Relaxed structures from a DFT study of thiophene adsorbed on amorphous HfO2 with 6.7 OH per nm²

They can include metastable forms and reference structures, such as a clean host or a free molecule. Learned potentials proposed many of the starting structures, and made any amorphous part.

A slab (C4H18Hf28O63S), relaxed in r2SCAN+rVV10 with the first 49 atoms held:
114
Lattice="11.0452 0 0 -0.3012 10.8186 0 0 0 32.5" pbc="T T F"
H 3.936 6.808 6
O 4.146 7.474 6.655
H 0.503 1.544 7.021
H 2.618 3.776 7.006
O 1.034 0.885 7.479
O 1.971 3.436 7.627
H 6.892 8.544 7.691
O 1.544 9.102 7.87
O 9.528 8.735 8.066
Hf 3.057 7.979 8.209
H 4.377 10.627 8.22
O 2.018 6.307 8.3
O 4.565 9.685 8.312
O 6.901 8.256 8.61
Hf -0.088 9.996 8.558
O 10.165 4.413 8.75
Hf 2.333 1.742 8.914
O 4.261 1.958 8.916
Hf 1.026 4.792 8.981
H 6.879 6.044 8.958
O 9.872 0.572 9.287
O 6.962 5.309 9.578
O 7.57 2.533 9.751
Hf 8.725 8.243 9.782
O 1.72 0.124 9.932
Hf 5.617 9.168 10.042
O 1.548 3.061 10.13
Hf 8.717 4.309 10.109
O 3.958 7.954 10.117
Hf 5.618 2.347 10.356
O 9.403 6.454 10.39
O 10.53 9.066 10.431
O 5.564 0.263 10.567
Hf 8.797 1.012 10.78
O 7.66 9.826 10.836
O 0.983 5.385 10.872
O 5.046 4.194 10.951
O 6.887 7.56 10.973
O 9.74 2.813 11.216
Hf 6.206 5.764 11.69
O 1.466 8.172 11.661
Hf 0.732 10.249 11.7
Hf -0.152 6.857 11.828
Hf 0.517 3.438 11.92
O 7.726 4.499 11.956
O 4.279 2.08 12.061
O 6.846 1.814 12.203
Hf 3.387 7.977 12.179
O 5.192 9.052 12.168
O 9.965 0.162 12.252
O 0.982 1.479 12.336
O 4.174 6.112 12.33
O 2.798 10.169 12.545
Hf 5.165 0.302 12.637
O 10.294 5.038 12.591
Hf 4.024 4.005 12.76
O 9.403 8.089 12.794
Hf 7.38 8.703 12.753
O 2.089 3.868 13.164
O 6.735 6.884 13.47
O 6.689 10.46 13.512
Hf 7.477 3.121 13.613
O 5.766 4.237 13.613
O 0.452 9.896 13.723
O 0.393 6.864 13.918
Hf 10.787 1.062 13.984
O 8.854 1.721 14.241
O -0.075 3.156 14.225
O 3.016 8.105 14.244
O 4.406 0.176 14.518
Hf 10.222 5.15 14.575
Hf 10.156 8.589 14.748
Hf 2.243 10.084 14.749
O 8.282 4.69 14.814
O 7.938 8.757 14.849
H 5.793 4.87 14.921
O 3.193 5.193 15.02
O 1.576 1.224 15.059
O 6.555 1.862 15.102
Hf 7.923 0.14 15.176
Hf 1.858 3.324 15.163
O 3.891 2.857 15.33
Hf 7.419 6.696 15.38
Hf 1.928 6.8 15.377
O 9.637 10.509 15.355
O 9.459 6.831 15.622
O 0.734 5.042 15.831
O 5.876 5.313 15.841
O 0.987 8.614 15.865
Hf 4.923 1.31 16.088
O 6.158 10.617 16.664
O 3.107 10.653 16.702
Hf 4.191 4.661 16.8
H 6.048 9.672 16.89
O 6.64 7.64 16.973
O 2.962 6.452 17.169
O 2.346 3.594 17.261
H 10.37 3.282 17.38
H 6.057 7.121 17.549
H 2.521 10.639 17.463
O 5.061 2.795 17.616
H 1.692 4.196 17.637
C 10.221 2.269 17.724
S 8.64 1.6 17.777
H 3.179 6.907 17.985
C 0.101 1.379 18.188
H 1.156 1.615 18.231
C 9.215 0.111 18.42
H 5.637 2.829 18.382
O 4.911 5.53 18.488
C 10.568 0.141 18.582
H 8.223 10.12 18.602
H -0.211 10.114 18.947
H 5.596 5.171 19.054

A slab (C4H18Hf28O63S), relaxed in r2SCAN+rVV10 with the first 49 atoms held:
114
Lattice="11.0452 0 0 -0.3012 10.8186 0 0 0 32.5" pbc="T T F"
H 3.936 6.808 6
O 4.146 7.474 6.655
H 0.503 1.544 7.021
H 2.618 3.776 7.006
O 1.034 0.885 7.479
O 1.971 3.436 7.627
H 6.892 8.544 7.691
O 1.544 9.102 7.87
O 9.528 8.735 8.066
Hf 3.057 7.979 8.209
H 4.377 10.627 8.22
O 2.018 6.307 8.3
O 4.565 9.685 8.312
O 6.901 8.256 8.61
Hf -0.088 9.996 8.558
O 10.165 4.413 8.75
Hf 2.333 1.742 8.914
O 4.261 1.958 8.916
Hf 1.026 4.792 8.981
H 6.879 6.044 8.958
O 9.872 0.572 9.287
O 6.962 5.309 9.578
O 7.57 2.533 9.751
Hf 8.725 8.243 9.782
O 1.72 0.124 9.932
Hf 5.617 9.168 10.042
O 1.548 3.061 10.13
Hf 8.717 4.309 10.109
O 3.958 7.954 10.117
Hf 5.618 2.347 10.356
O 9.403 6.454 10.39
O 10.53 9.066 10.431
O 5.564 0.263 10.567
Hf 8.797 1.012 10.78
O 7.66 9.826 10.836
O 0.983 5.385 10.872
O 5.046 4.194 10.951
O 6.887 7.56 10.973
O 9.74 2.813 11.216
Hf 6.206 5.764 11.69
O 1.466 8.172 11.661
Hf 0.732 10.249 11.7
Hf -0.152 6.857 11.828
Hf 0.517 3.438 11.92
O 7.726 4.499 11.956
O 4.279 2.08 12.061
O 6.846 1.814 12.203
Hf 3.387 7.977 12.179
O 5.192 9.052 12.168
O 9.976 0.157 12.247
O 0.988 1.482 12.343
O 4.172 6.112 12.328
O 2.8 10.175 12.549
Hf 5.157 0.299 12.633
O 10.305 5.037 12.601
Hf 4.023 4.005 12.765
O 9.404 8.089 12.793
Hf 7.379 8.701 12.752
O 2.087 3.869 13.17
O 6.723 6.89 13.468
O 6.683 10.459 13.511
Hf 7.486 3.127 13.602
O 5.769 4.234 13.608
O 0.455 9.902 13.729
O 0.394 6.872 13.92
Hf 10.793 1.061 13.985
O 8.856 1.707 14.201
O -0.075 3.15 14.245
O 3.024 8.112 14.242
O 4.421 0.184 14.524
Hf 10.232 5.148 14.589
O 8.279 4.711 14.77
Hf 10.161 8.59 14.751
O 7.947 8.761 14.842
Hf 2.252 10.086 14.756
H 5.806 4.845 14.929
O 3.215 5.203 15.019
O 1.573 1.221 15.079
O 6.591 1.887 15.137
Hf 7.927 0.142 15.159
Hf 1.863 3.32 15.171
O 3.905 2.86 15.321
Hf 7.428 6.689 15.371
Hf 1.936 6.801 15.376
O 9.639 10.518 15.39
O 9.465 6.834 15.624
O 0.763 5.053 15.818
O 5.898 5.28 15.851
O 0.998 8.619 15.863
Hf 4.937 1.321 16.094
O 3.128 10.661 16.707
O 6.211 10.663 16.683
Hf 4.185 4.67 16.805
O 6.665 7.601 16.979
H 6.112 9.734 16.962
O 2.971 6.46 17.172
O 2.358 3.584 17.256
H 7.404 3.993 17.252
S 8.929 2.122 17.548
H 2.542 10.676 17.467
O 5.055 2.801 17.623
H 1.656 4.133 17.627
H 6.073 7.094 17.555
C 8.339 3.718 17.718
H 3.186 6.926 17.984
C 10.381 2.476 18.38
C 9.23 4.495 18.409
H 0.084 1.713 18.521
H 5.514 2.812 18.465
O 4.937 5.531 18.484
H 9.065 5.545 18.614
C 10.395 3.781 18.793
H 5.654 5.178 19.014
H 0.162 4.213 19.362

A slab (C4H18Hf28O63S), relaxed in r2SCAN+rVV10 with the first 49 atoms held:
114
Lattice="11.0452 0 0 -0.3012 10.8186 0 0 0 32.5" pbc="T T F"
H 3.936 6.808 6
O 4.146 7.474 6.655
H 0.503 1.544 7.021
H 2.618 3.776 7.006
O 1.034 0.885 7.479
O 1.971 3.436 7.627
H 6.892 8.544 7.691
O 1.544 9.102 7.87
O 9.528 8.735 8.066
Hf 3.057 7.979 8.209
H 4.377 10.627 8.22
O 2.018 6.307 8.3
O 4.565 9.685 8.312
O 6.901 8.256 8.61
Hf -0.088 9.996 8.558
O 10.165 4.413 8.75
Hf 2.333 1.742 8.914
O 4.261 1.958 8.916
Hf 1.026 4.792 8.981
H 6.879 6.044 8.958
O 9.872 0.572 9.287
O 6.962 5.309 9.578
O 7.57 2.533 9.751
Hf 8.725 8.243 9.782
O 1.72 0.124 9.932
Hf 5.617 9.168 10.042
O 1.548 3.061 10.13
Hf 8.717 4.309 10.109
O 3.958 7.954 10.117
Hf 5.618 2.347 10.356
O 9.403 6.454 10.39
O 10.53 9.066 10.431
O 5.564 0.263 10.567
Hf 8.797 1.012 10.78
O 7.66 9.826 10.836
O 0.983 5.385 10.872
O 5.046 4.194 10.951
O 6.887 7.56 10.973
O 9.74 2.813 11.216
Hf 6.206 5.764 11.69
O 1.466 8.172 11.661
Hf 0.732 10.249 11.7
Hf -0.152 6.857 11.828
Hf 0.517 3.438 11.92
O 7.726 4.499 11.956
O 4.279 2.08 12.061
O 6.846 1.814 12.203
Hf 3.387 7.977 12.179
O 5.192 9.052 12.168
O 9.962 0.163 12.254
O 0.983 1.476 12.336
O 4.177 6.113 12.33
O 2.798 10.168 12.541
Hf 5.163 0.301 12.633
O 10.292 5.042 12.591
Hf 4.028 4.005 12.765
O 9.4 8.091 12.792
Hf 7.379 8.705 12.755
O 2.093 3.873 13.158
O 6.735 6.885 13.471
O 6.686 10.462 13.522
Hf 7.48 3.121 13.613
O 5.772 4.237 13.615
O 0.45 9.896 13.723
O 0.389 6.87 13.917
Hf 10.783 1.061 13.983
O 8.851 1.716 14.249
O -0.073 3.156 14.198
O 3.018 8.109 14.242
O 4.397 0.184 14.513
Hf 10.222 5.146 14.576
Hf 10.154 8.585 14.746
Hf 2.239 10.078 14.747
O 8.281 4.687 14.81
O 7.939 8.755 14.85
H 5.804 4.852 14.933
O 3.207 5.202 15.012
O 1.571 1.228 15.062
O 6.565 1.873 15.132
Hf 7.923 0.135 15.186
Hf 1.856 3.321 15.15
O 3.896 2.864 15.31
Hf 7.416 6.691 15.378
Hf 1.929 6.799 15.372
O 9.637 10.505 15.358
O 9.455 6.828 15.622
O 0.752 5.049 15.805
O 5.887 5.292 15.855
O 0.99 8.613 15.863
Hf 4.913 1.305 16.081
O 6.132 10.61 16.642
O 3.1 10.645 16.699
Hf 4.182 4.656 16.79
H 6.025 9.666 16.87
O 6.611 7.648 16.951
O 2.954 6.438 17.171
O 2.327 3.589 17.253
H 7.709 2.082 17.516
H 6.027 7.134 17.528
H 2.521 10.599 17.462
S 10.086 2.61 17.557
O 5.029 2.771 17.628
H 1.672 4.206 17.603
C 8.676 1.653 17.741
H 3.164 6.89 17.992
C 0.048 1.374 18.177
H 1.113 1.543 18.214
C 8.983 0.426 18.281
C 10.37 0.266 18.519
O 4.899 5.496 18.495
H 7.938 10.49 18.494
H 5.211 2.762 18.569
H 10.513 10.177 18.903
H 5.663 5.161 18.967

A slab (C4H18Hf28O63S), relaxed in r2SCAN+rVV10 with the first 49 atoms held:
114
Lattice="11.0452 0 0 -0.3012 10.8186 0 0 0 32.5" pbc="T T F"
H 3.936 6.808 6
O 4.146 7.474 6.655
H 0.503 1.544 7.021
H 2.618 3.776 7.006
O 1.034 0.885 7.479
O 1.971 3.436 7.627
H 6.892 8.544 7.691
O 1.544 9.102 7.87
O 9.528 8.735 8.066
Hf 3.057 7.979 8.209
H 4.377 10.627 8.22
O 2.018 6.307 8.3
O 4.565 9.685 8.312
O 6.901 8.256 8.61
Hf -0.088 9.996 8.558
O 10.165 4.413 8.75
Hf 2.333 1.742 8.914
O 4.261 1.958 8.916
Hf 1.026 4.792 8.981
H 6.879 6.044 8.958
O 9.872 0.572 9.287
O 6.962 5.309 9.578
O 7.57 2.533 9.751
Hf 8.725 8.243 9.782
O 1.72 0.124 9.932
Hf 5.617 9.168 10.042
O 1.548 3.061 10.13
Hf 8.717 4.309 10.109
O 3.958 7.954 10.117
Hf 5.618 2.347 10.356
O 9.403 6.454 10.39
O 10.53 9.066 10.431
O 5.564 0.263 10.567
Hf 8.797 1.012 10.78
O 7.66 9.826 10.836
O 0.983 5.385 10.872
O 5.046 4.194 10.951
O 6.887 7.56 10.973
O 9.74 2.813 11.216
Hf 6.206 5.764 11.69
O 1.466 8.172 11.661
Hf 0.732 10.249 11.7
Hf -0.152 6.857 11.828
Hf 0.517 3.438 11.92
O 7.726 4.499 11.956
O 4.279 2.08 12.061
O 6.846 1.814 12.203
Hf 3.387 7.977 12.179
O 5.192 9.052 12.168
O 9.971 0.171 12.25
O 1 1.489 12.35
O 4.182 6.121 12.345
O 2.786 10.179 12.546
Hf 5.168 0.3 12.63
O 10.289 5.046 12.597
Hf 4.043 3.966 12.811
O 9.406 8.101 12.797
Hf 7.381 8.704 12.754
O 2.079 3.981 13.143
O 6.747 6.898 13.475
O 6.696 10.467 13.513
Hf 7.495 3.142 13.596
O 5.809 4.294 13.605
O 0.446 9.911 13.728
O 0.387 6.874 13.925
Hf 10.775 1.065 13.979
O -0.066 3.159 14.187
O 3.005 8.122 14.249
O 8.853 1.726 14.261
O 4.436 0.112 14.514
Hf 10.233 5.149 14.583
O 8.293 4.705 14.807
Hf 10.149 8.603 14.751
Hf 2.242 10.084 14.75
O 3.875 2.828 14.943
H 5.82 4.875 14.922
O 7.945 8.77 14.854
O 1.532 1.243 15.095
O 6.555 1.9 15.085
Hf 1.871 3.331 15.096
O 3.231 5.264 15.068
Hf 7.9 0.153 15.184
Hf 7.441 6.708 15.385
Hf 1.907 6.823 15.374
O 9.63 10.524 15.385
O 9.481 6.839 15.635
O 0.772 5.022 15.817
O 5.904 5.321 15.849
O 0.987 8.64 15.865
Hf 4.858 1.409 15.985
O 6.105 10.731 16.654
O 3.076 10.771 16.692
Hf 4.199 4.829 16.827
H 5.956 9.812 16.936
H 0.016 2.05 17.001
O 6.682 7.629 16.986
O 2.538 3.467 17.164
O 2.892 6.527 17.208
H 2.744 0.067 17.406
O 5.17 2.976 17.444
C 10.172 2.371 17.527
H 6.122 3.114 17.554
H 6.113 7.137 17.599
H 1.857 3.852 17.727
H 10.386 4.507 17.782
S 9.006 1.188 17.947
C 9.799 3.614 17.956
H 3.052 7.018 18.018
O 4.902 5.708 18.51
C 8.553 3.6 18.64
C 8.002 2.351 18.71
H 8.098 4.484 19.07
H 5.502 5.228 19.084
H 7.089 2.037 19.194

A slab (C4H18Hf28O63S), relaxed in r2SCAN+rVV10 with the first 49 atoms held:
114
Lattice="11.0452 0 0 -0.3012 10.8186 0 0 0 32.5" pbc="T T F"
H 3.936 6.808 6
O 4.146 7.474 6.655
H 0.503 1.544 7.021
H 2.618 3.776 7.006
O 1.034 0.885 7.479
O 1.971 3.436 7.627
H 6.892 8.544 7.691
O 1.544 9.102 7.87
O 9.528 8.735 8.066
Hf 3.057 7.979 8.209
H 4.377 10.627 8.22
O 2.018 6.307 8.3
O 4.565 9.685 8.312
O 6.901 8.256 8.61
Hf -0.088 9.996 8.558
O 10.165 4.413 8.75
Hf 2.333 1.742 8.914
O 4.261 1.958 8.916
Hf 1.026 4.792 8.981
H 6.879 6.044 8.958
O 9.872 0.572 9.287
O 6.962 5.309 9.578
O 7.57 2.533 9.751
Hf 8.725 8.243 9.782
O 1.72 0.124 9.932
Hf 5.617 9.168 10.042
O 1.548 3.061 10.13
Hf 8.717 4.309 10.109
O 3.958 7.954 10.117
Hf 5.618 2.347 10.356
O 9.403 6.454 10.39
O 10.53 9.066 10.431
O 5.564 0.263 10.567
Hf 8.797 1.012 10.78
O 7.66 9.826 10.836
O 0.983 5.385 10.872
O 5.046 4.194 10.951
O 6.887 7.56 10.973
O 9.74 2.813 11.216
Hf 6.206 5.764 11.69
O 1.466 8.172 11.661
Hf 0.732 10.249 11.7
Hf -0.152 6.857 11.828
Hf 0.517 3.438 11.92
O 7.726 4.499 11.956
O 4.279 2.08 12.061
O 6.846 1.814 12.203
Hf 3.387 7.977 12.179
O 5.192 9.052 12.168
O 9.97 0.171 12.254
O 4.18 6.121 12.344
O 0.998 1.488 12.35
O 2.788 10.183 12.548
Hf 5.163 0.299 12.63
O 10.29 5.045 12.598
Hf 7.383 8.701 12.749
Hf 4.043 3.967 12.811
O 9.409 8.1 12.795
O 2.078 3.978 13.146
O 6.747 6.896 13.473
O 6.698 10.467 13.499
Hf 7.495 3.145 13.593
O 5.809 4.296 13.602
O 0.446 9.912 13.73
O 0.387 6.874 13.925
Hf 10.779 1.066 13.986
O -0.063 3.159 14.195
O 3.004 8.121 14.248
O 8.857 1.733 14.259
O 4.448 0.101 14.522
Hf 10.234 5.148 14.583
O 8.294 4.708 14.805
Hf 10.149 8.605 14.751
O 7.946 8.771 14.845
Hf 2.246 10.086 14.755
O 3.878 2.822 14.944
H 5.817 4.879 14.92
O 1.542 1.238 15.09
O 6.555 1.9 15.073
Hf 1.874 3.33 15.103
O 3.231 5.261 15.073
Hf 7.898 0.156 15.16
Hf 7.441 6.71 15.383
Hf 1.909 6.822 15.377
O 9.622 10.527 15.392
O 9.482 6.841 15.636
O 0.773 5.025 15.82
O 5.902 5.326 15.845
O 0.989 8.642 15.866
Hf 4.867 1.413 15.986
O 3.087 10.773 16.696
O 6.156 10.751 16.669
Hf 4.204 4.833 16.835
O 6.682 7.643 16.976
H 6.011 9.831 16.953
H 0.04 2.001 17.123
O 2.546 3.463 17.167
O 2.886 6.524 17.215
H 2.76 0.071 17.414
O 5.176 2.977 17.444
C 10.17 2.309 17.616
H 6.126 3.126 17.559
H 6.107 7.154 17.586
H 1.867 3.829 17.746
H 10.382 4.511 17.66
C 9.834 3.608 17.89
H 9.294 0.309 17.966
H 3.057 7.025 18.016
C 9.193 1.382 18.062
O 4.923 5.733 18.493
C 8.131 1.992 18.673
S 8.331 3.693 18.706
H 5.598 5.301 19.022
H 7.256 1.533 19.105

A slab (C4H18Hf28O63S), relaxed in r2SCAN+rVV10 with the first 49 atoms held:
114
Lattice="11.0452 0 0 -0.3012 10.8186 0 0 0 32.5" pbc="T T F"
H 3.936 6.808 6
O 4.146 7.474 6.655
H 0.503 1.544 7.021
H 2.618 3.776 7.006
O 1.034 0.885 7.479
O 1.971 3.436 7.627
H 6.892 8.544 7.691
O 1.544 9.102 7.87
O 9.528 8.735 8.066
Hf 3.057 7.979 8.209
H 4.377 10.627 8.22
O 2.018 6.307 8.3
O 4.565 9.685 8.312
O 6.901 8.256 8.61
Hf -0.088 9.996 8.558
O 10.165 4.413 8.75
Hf 2.333 1.742 8.914
O 4.261 1.958 8.916
Hf 1.026 4.792 8.981
H 6.879 6.044 8.958
O 9.872 0.572 9.287
O 6.962 5.309 9.578
O 7.57 2.533 9.751
Hf 8.725 8.243 9.782
O 1.72 0.124 9.932
Hf 5.617 9.168 10.042
O 1.548 3.061 10.13
Hf 8.717 4.309 10.109
O 3.958 7.954 10.117
Hf 5.618 2.347 10.356
O 9.403 6.454 10.39
O 10.53 9.066 10.431
O 5.564 0.263 10.567
Hf 8.797 1.012 10.78
O 7.66 9.826 10.836
O 0.983 5.385 10.872
O 5.046 4.194 10.951
O 6.887 7.56 10.973
O 9.74 2.813 11.216
Hf 6.206 5.764 11.69
O 1.466 8.172 11.661
Hf 0.732 10.249 11.7
Hf -0.152 6.857 11.828
Hf 0.517 3.438 11.92
O 7.726 4.499 11.956
O 4.279 2.08 12.061
O 6.846 1.814 12.203
Hf 3.387 7.977 12.179
O 5.192 9.052 12.168
O 9.954 0.164 12.266
O 0.979 1.476 12.34
O 4.174 6.112 12.329
O 2.797 10.178 12.548
Hf 5.15 0.299 12.634
O 10.303 5.038 12.601
Hf 7.384 8.696 12.744
Hf 4.025 4.006 12.769
O 9.408 8.092 12.791
O 2.09 3.865 13.163
O 6.73 6.888 13.467
O 6.689 10.458 13.488
Hf 7.485 3.128 13.597
O 5.774 4.237 13.611
O 0.452 9.906 13.73
O 0.393 6.871 13.919
Hf 10.791 1.065 13.992
O -0.07 3.153 14.23
O 3.021 8.111 14.239
O 8.86 1.726 14.267
O 4.434 0.153 14.532
Hf 10.23 5.149 14.59
O 8.277 4.714 14.771
Hf 10.163 8.593 14.753
O 7.946 8.764 14.835
Hf 2.251 10.083 14.762
H 5.807 4.861 14.925
O 3.213 5.196 15.01
Hf 7.915 0.124 15.139
O 1.567 1.223 15.08
O 6.57 1.867 15.097
Hf 1.862 3.329 15.168
O 3.901 2.853 15.305
Hf 7.43 6.692 15.375
Hf 1.938 6.797 15.374
O 9.633 10.522 15.403
O 9.468 6.839 15.618
O 0.764 5.05 15.818
O 5.895 5.302 15.846
O 1 8.62 15.86
Hf 4.931 1.328 16.089
H 8.034 2.857 16.729
O 3.123 10.677 16.71
O 6.255 10.706 16.714
Hf 4.199 4.67 16.802
O 6.665 7.627 16.973
H 6.163 9.783 17.017
O 2.994 6.473 17.15
O 2.39 3.562 17.246
H 10.297 1.737 17.548
C 8.685 3.252 17.497
H 2.533 10.714 17.468
O 5.123 2.821 17.597
H 6.082 7.131 17.566
H 1.707 4.065 17.708
C 9.856 2.662 17.893
H 7.554 5.089 18.009
H 3.179 6.912 17.983
C 8.425 4.467 18.184
H 5.816 2.884 18.259
O 4.905 5.523 18.503
S 10.628 3.587 19.113
C 9.401 4.778 19.09
H 5.446 5.091 19.166
H 9.47 5.643 19.731
